Relaxed crystal structures

GdZnSi (P63/mmc), relaxed in r2SCAN:
{"group": "P6_3/mmc", "cell": {"a": 4.111, "c": 8.181}, "sites": [["Gd", "2a", 0, 0, 0], ["Zn", "2c", "1/3", "2/3", 0.25], ["Si", "2d", "1/3", "2/3", 0.75]]}

GdBeSi (P63/mmc), relaxed in r2SCAN:
{"group": "P6_3/mmc", "cell": {"a": 3.898, "c": 8.189}, "sites": [["Gd", "2a", 0, 0, 0], ["Be", "2c", "1/3", "2/3", 0.25], ["Si", "2d", "1/3", "2/3", 0.75]]}

GdBeGa (P63/mmc), relaxed in r2SCAN:
{"group": "P6_3/mmc", "cell": {"a": 4.173, "c": 7.498}, "sites": [["Gd", "2a", 0, 0, 0], ["Be", "2c", "1/3", "2/3", 0.25], ["Ga", "2d", "1/3", "2/3", 0.75]]}

LiGdSn (F-43m), relaxed in PBE:
{"group": "F-43m", "cell": {"a": 6.644}, "sites": [["Gd", "4a", 0, 0, 0], ["Sn", "4b", 0.5, 0.5, 0.5], ["Li", "4c", 0.25, 0.25, 0.25]]}

GdBeSi (P-6m2), relaxed in r2SCAN:
{"group": "P-6m2", "cell": {"a": 3.895, "c": 4.107}, "sites": [["Gd", "1a", 0, 0, 0], ["Be", "1d", "1/3", "2/3", 0.5], ["Si", "1f", "2/3", "1/3", 0.5]]}

GdBeSi (I41md), relaxed in r2SCAN:
{"group": "I4_1md", "cell": {"a": 3.978, "c": 13.557}, "sites": [["Gd", "4a", 0, 0, 0], ["Be", "4a", 0, 0, 0.4163], ["Si", "4a", 0, 0, 0.5833]]}

GdScGe (I4/mmm), relaxed in r2SCAN:
{"group": "I4/mmm", "cell": {"a": 4.25, "c": 15.672}, "sites": [["Gd", "4e", 0, 0, 0.3218], ["Sc", "4c", 0, 0.5, 0], ["Ge", "4e", 0, 0, 0.1247]]}
